Relaxed structures: amorphous Fe64B27Si9

A learned potential made each cell by melting and quenching, and DFT then relaxed it at 0 K.

A cell of the glass, with its volume free (B26Fe62Si9), relaxed in r2SCAN:
97
Lattice="9.8967 0 0 0 9.8967 0 0 0 9.8967" pbc="T T T"
Fe 7.366 0.871 0.092
Fe 6.01 8.577 0.327
Fe 3.529 9.136 0.397
Fe 7.188 4.9 0.731
Fe 0.77 6.786 0.709
B 7.006 6.91 1.001
B 8.706 6.248 1.11
Si 5.182 0.732 1.174
Fe 6.165 2.798 1.199
Fe 8.453 8.403 1.307
Fe 9.256 1.385 1.435
Fe 9.863 4.477 1.377
Fe 2.785 5.021 1.515
Fe 5.025 6.446 1.456
Fe 1.07 9.368 1.489
Si 3.809 2.897 1.575
B 8.165 3.269 1.647
Si 1.403 2.511 1.71
Fe 2.808 7.562 1.978
Fe 2.958 0.789 2.186
B 6.465 7.979 2.419
B 1.427 6.005 2.676
Fe 7.025 0.153 2.771
B 7.538 2.18 2.82
B 9.241 9.623 2.839
Fe 7.585 6.406 2.904
Fe 4.737 9.049 2.906
Fe 4.591 4.304 3.225
Fe 0.32 7.823 3.223
Fe 6.999 4.152 3.27
Fe 5.298 1.994 3.412
B 8.153 8.323 3.395
Fe 9.541 2.999 3.462
Si 9.547 5.28 3.543
B 3.034 5.829 3.478
B 8.762 1.182 3.585
Fe 2.132 3.695 3.629
Fe 5.036 6.635 3.782
Fe 1.043 0.708 3.892
Fe 2.521 8.461 4.173
Fe 3.557 0.818 4.545
B 5.741 0.247 4.559
B 6.699 5.903 4.815
Fe 1.406 6.193 4.814
Fe 6.651 8.148 4.788
B 3.998 2.888 4.939
Fe 7.24 1.936 4.954
B 3.419 6.77 4.95
Fe 8.743 6.906 5.003
Fe 8.708 9.602 4.998
B 7.869 4.653 5.121
Fe 3.398 4.822 5.4
Fe 5.81 3.993 5.522
Si 4.481 8.569 5.473
Si 9.515 1.927 5.649
Fe 9.789 4.335 5.681
Si 0.769 8.424 5.723
Fe 2.061 2.347 5.772
B 6.804 9.876 5.975
Fe 5.126 1.502 6.328
Fe 5.108 6.353 6.319
Fe 2.695 9.646 6.498
Fe 2.677 6.992 6.83
Fe 7.496 5.897 6.862
Fe 0.177 6.483 6.946
Fe 7.901 3.446 6.973
Si 1.761 4.735 7.062
Fe 8.682 8.437 7.106
Fe 0.565 0.459 7.25
Fe 3.793 3.366 7.308
Fe 6.347 8.249 7.334
Fe 7.944 0.966 7.474
B 5.61 4.692 7.63
B 2.49 1.616 7.674
Fe 0.495 2.795 7.749
B 3.965 5.436 7.922
Si 4.2 8.16 8.168
B 3.179 0.199 8.444
Fe 6.061 2.731 8.394
Fe 5.453 0.267 8.504
B 7.166 4.711 8.593
B 1.442 6.264 8.591
Fe 1.767 8.477 8.56
B 0.054 7.351 8.716
Fe 9.467 5.017 8.787
B 7.475 9.084 8.82
Fe 5.743 6.372 8.944
B 9.429 1.434 9.102
Fe 8.05 7.048 9.083
Fe 3.876 1.921 9.314
Fe 9.478 9.312 9.33
Fe 2.071 4.061 9.394
Fe 8.228 3.04 9.454
Fe 1.57 1.133 9.598
Fe 3.224 6.54 9.57
Fe 4.669 4.327 9.721
B 0.323 2.901 9.837

A cell of the glass, with its volume free (B28Fe66Si9), relaxed in r2SCAN:
103
Lattice="10.0936 0 0 0 10.0936 0 0 0 10.0936" pbc="T T T"
B 7.98 9.289 0.014
Fe 3.619 0.841 0.072
Fe 1.46 9.1 0.21
B 10.054 1.573 0.55
Fe 4.395 3.382 0.588
Si 1.899 4.269 0.597
Fe 1.23 6.484 0.564
Fe 4.399 8.428 0.565
Fe 8.276 5.432 0.782
Fe 7.128 3.329 1.04
Fe 3.711 5.878 1.044
Fe 8.075 0.979 1.072
Si 5.799 1.421 1.113
B 5.621 6.631 1.105
Fe 1.893 2.103 1.279
Fe 9.464 3.275 1.446
B 2.632 7.666 1.366
B 0.12 5.107 1.474
B 5.93 4.957 1.574
Fe 6.421 9.196 1.781
B 9.61 6.695 1.918
Fe 8.808 8.715 1.854
Fe 2.852 9.726 2.177
Fe 0.205 0.696 2.421
Fe 7.334 6.826 2.37
Si 3.9 1.654 2.487
Fe 0.927 8.188 2.483
Fe 3.046 3.818 2.762
B 8.208 0.255 2.984
Fe 5.466 3.318 2.971
Fe 1.739 5.893 2.95
Si 0.765 3.015 3.198
Fe 4.919 5.754 3.25
Fe 7.326 4.571 3.255
Fe 9.531 4.951 3.347
Fe 3.446 7.693 3.29
Fe 8.439 2.366 3.446
B 5.692 7.645 3.366
Fe 6.391 1.11 3.508
Si 4.789 9.569 3.715
B 1.648 9.426 3.872
Fe 2.089 1.318 3.988
Fe 9.365 7.204 4.019
Fe 7.181 8.897 4.144
Fe 9.677 9.577 4.289
B 4.092 4.136 4.494
B 6.705 2.985 4.626
Fe 7.218 6.589 4.847
Fe 4.437 2.072 4.906
Fe 2.04 3.765 4.993
Fe 3.217 5.913 5.102
Fe 1.439 7.783 5.162
Fe 0.006 1.917 5.286
Si 0.544 5.598 5.279
Fe 5.044 7.624 5.414
Fe 3.1 9.596 5.4
B 8.067 2.286 5.469
Fe 5.775 4.708 5.464
B 8.617 8.358 5.73
Fe 8.309 4.327 5.809
Fe 7.921 0.3 5.92
Fe 5.548 10.044 5.908
B 6.906 8.289 6.219
Fe 2.524 1.718 6.283
B 3.09 7.602 6.489
Fe 0.194 9.599 6.547
Fe 6.324 2.465 6.613
Fe 3.826 3.811 6.726
Fe 0.523 3.873 6.95
Fe 9.506 6.894 7.058
Fe 1.952 5.893 7.186
B 1.481 8.012 7.241
B 3.928 9.014 7.157
Fe 4.606 6.11 7.281
Fe 7.011 6.289 7.28
Fe 8.579 1.954 7.504
Si 0.742 1.579 7.582
B 6.074 4.286 7.578
B 6.737 0.678 7.651
Fe 4.503 1.079 7.682
Fe 8.048 8.941 7.914
Fe 5.596 8.22 7.993
Fe 2.182 9.952 8.149
B 0.273 8.67 8.347
Fe 8.19 4.171 8.404
B 4.838 3.217 8.468
Fe 2.723 2.673 8.715
B 1.021 7.133 8.722
Fe 3.083 7.522 8.785
Si 3.53 4.963 8.942
Si 0.112 5.278 8.933
B 4.101 9.426 8.857
B 8.147 6.166 8.961
Fe 6.551 2.316 9.059
Fe 9.576 0.265 9.197
Fe 0.375 2.996 9.275
Fe 5.971 5.066 9.523
B 4.928 6.787 9.486
Fe 6.105 9.997 9.487
B 1.439 1.143 9.645
B 8.597 2.404 9.729
Fe 9.369 7.632 9.81
Fe 6.915 7.526 9.917

A cell of the glass, with its volume free (B26Fe62Si9), relaxed in r2SCAN:
97
Lattice="9.8867 0 0 0 9.8867 0 0 0 9.8867" pbc="T T T"
Fe 0.803 2.797 0.05
Fe 3.714 9.377 0.068
B 5.669 1.111 0.475
Fe 7.733 0.372 0.577
B 9.771 0.958 0.644
Fe 8.707 6.281 0.581
Fe 9.809 8.721 0.648
B 7.096 2.409 0.705
B 1.954 8.675 0.748
Fe 1.584 6.632 0.89
Fe 4.967 3.182 1.063
Si 0.193 4.557 1.525
Fe 5.833 9.14 1.554
Fe 1.694 0.726 1.725
Fe 7.064 4.376 1.737
Fe 4.141 5.496 1.689
Si 6.397 6.724 1.656
Fe 2.615 3.309 1.803
Fe 8.824 2.472 1.985
Fe 3.597 8.021 2.026
Fe 4.13 1.084 2.094
B 0.006 6.729 2.197
Fe 6.42 1.538 2.491
Si 9.295 0.154 2.577
B 8.418 5.847 2.578
Fe 8.144 8.001 2.627
Fe 1.851 5.4 3.036
Fe 1.231 8.274 3.006
B 2.907 9.78 3.297
B 2.662 1.719 3.416
Fe 1.04 3.046 3.475
B 4.752 9.576 3.527
Fe 4.272 3.395 3.625
Fe 5.607 7.734 3.619
Si 6.877 3.366 3.872
Fe 9.023 4.298 3.888
Fe 6.806 5.723 3.873
Fe 3.995 5.903 4.074
Si 6.946 9.557 4.09
Fe 8.52 1.603 4.195
Fe 9.548 6.624 4.24
Fe 1.084 0.611 4.27
Fe 3.333 8.184 4.556
B 2.019 6.462 4.78
Fe 5.812 1.566 4.887
Fe 9.174 9.026 4.881
B 2.323 2.332 5.106
Fe 3.589 0.68 5.155
B 5.334 6.781 5.412
Fe 2.68 4.442 5.526
Fe 5.568 4.473 5.597
Fe 7.301 7.629 5.612
Fe 0.409 2.787 5.731
Si 8.051 5.313 5.823
Fe 1.27 8.001 5.847
B 9.392 0.919 5.951
Fe 7.941 2.865 6.06
Fe 5.169 8.929 6.149
Fe 0.687 5.439 6.218
B 9.245 7.171 6.172
Fe 4.025 2.679 6.303
Fe 7.37 0.425 6.45
Fe 3.388 6.735 6.53
Fe 1.473 0.556 6.624
B 3.012 8.871 6.573
B 6.087 2.598 6.724
B 5.298 1.082 6.948
B 0.454 6.968 7.515
B 7.199 8.419 7.519
Fe 9.323 8.864 7.468
Si 9.409 3.894 7.602
B 2.349 5.168 7.647
Fe 5.687 6.982 7.613
Fe 1.967 2.989 7.656
Fe 6.856 4.338 7.667
Si 4.399 4.82 7.66
Fe 3.53 0.556 7.808
Fe 8.282 6.331 7.947
Fe 9.388 1.491 7.954
B 4.04 8.348 8.032
Fe 1.882 8.184 8.394
Fe 7.042 1.888 8.495
Fe 4.805 2.621 8.533
B 7.81 9.784 8.467
Fe 5.754 9.633 8.644
Fe 0.772 5.316 8.923
Fe 1.379 0.443 9.143
B 9.856 7.308 9.103
Fe 3.551 6.605 9.205
B 6.386 3.634 9.548
Fe 8.406 4.039 9.627
Fe 3.021 4.303 9.56
Fe 5.935 5.609 9.603
Fe 7.357 7.981 9.625
B 5.217 7.795 9.743
B 8.692 2.057 9.846
Si 3.076 1.888 9.855

A cell of the glass, with its volume free (B28Fe66Si9), relaxed in r2SCAN:
103
Lattice="10.1012 0 0 0 10.1012 0 0 0 10.1012" pbc="T T T"
Fe 9.946 1.737 0.031
Fe 3.829 3.985 0.007
Fe 2.693 6.201 0.024
Fe 7.171 1.879 0.091
Fe 6.828 8.013 0.272
Fe 8.034 6.05 0.402
Fe 9.826 7.804 0.512
Fe 5.201 6.184 0.636
B 3.803 7.895 0.825
B 5.637 3.038 0.884
Fe 1.308 3.752 0.859
Si 2.214 0.833 1.213
Fe 4.645 1.372 1.324
B 9.744 4.887 1.406
B 8.259 1.014 1.5
Fe 1.856 8.469 1.453
Fe 10.056 0.03 1.696
Si 7.256 4.386 1.779
B 5.272 8.076 1.791
B 2.916 4.741 1.933
Si 8.27 8.355 2.033
Fe 6.475 9.843 2.029
Fe 1.251 6.116 2.095
B 0.909 2.022 2.163
Fe 9.13 2.808 2.246
Fe 4.949 4.327 2.323
Fe 3.839 9.487 2.356
Fe 3.046 2.603 2.638
Fe 3.677 6.723 2.56
Fe 6.577 6.72 2.604
Fe 6.618 2.153 2.797
Fe 8.938 6.105 2.866
Fe 1.08 3.842 3.304
Fe 0.059 8.325 3.382
Fe 8.589 0.665 3.548
Fe 1.554 0.472 3.684
Si 2.458 8.249 3.835
B 6.519 0.19 3.977
Fe 4.635 0.968 4.008
Fe 5.133 8.397 4.021
B 8.277 2.781 4.097
Fe 7.048 4.446 4.151
Fe 3.134 4.768 4.196
Si 5.204 5.908 4.232
Fe 7.787 8.667 4.285
Si 4.926 3.266 4.463
Fe 1.197 6.225 4.5
Fe 9.428 4.582 4.686
B 9.963 9.956 4.854
Fe 9.978 2.021 5.047
Fe 2.576 2.18 5.168
Si 9.025 6.891 5.167
Fe 7.045 1.673 5.37
Fe 3.572 7.022 5.554
Fe 0.998 8.333 5.682
Fe 3.313 9.764 5.658
B 8.253 3.261 5.794
Fe 6.508 7.199 5.815
Fe 1.532 4.236 5.933
Fe 5.912 9.784 5.859
B 3.602 3.76 6.233
Fe 5.291 4.906 6.335
Fe 4.86 2.031 6.494
Fe 7.86 5.237 6.464
B 1.852 6.529 6.51
Fe 8.555 9.667 6.473
Fe 0.985 0.376 6.59
B 9.698 3.771 6.56
B 0.905 2.456 6.791
B 4.705 8.331 6.787
Fe 10.081 5.866 7.058
B 8.314 7.236 7.212
B 4.851 6.668 7.266
Fe 8.948 1.949 7.514
Fe 6.885 3.328 7.496
Fe 2.587 8.417 7.642
Fe 3.045 5.263 7.654
Fe 4.523 0.021 7.808
Si 6.794 0.936 7.762
Fe 2.767 2.602 7.883
B 4.629 3.768 7.935
Fe 6.741 8.639 7.882
Fe 10.006 8.232 8.003
B 2.514 0.443 8.107
B 9.734 0.23 8.213
B 1.533 6.697 8.202
B 0.934 1.532 8.324
Fe 0.385 3.611 8.446
Fe 6.711 6.287 8.358
B 8.494 5.014 8.492
B 4.796 5.538 8.68
B 8.352 7.515 8.986
Fe 4.683 7.854 9.005
Fe 5.002 2.074 9.091
B 2.036 4.358 9.175
B 1.487 7.846 9.471
Fe 1.107 9.848 9.456
Fe 6.301 4.309 9.582
Fe 0.261 5.761 9.552
Fe 8.373 9.809 9.747
Si 5.782 9.992 9.849
Fe 3.424 9.699 9.86
Fe 8.732 3.759 10.06
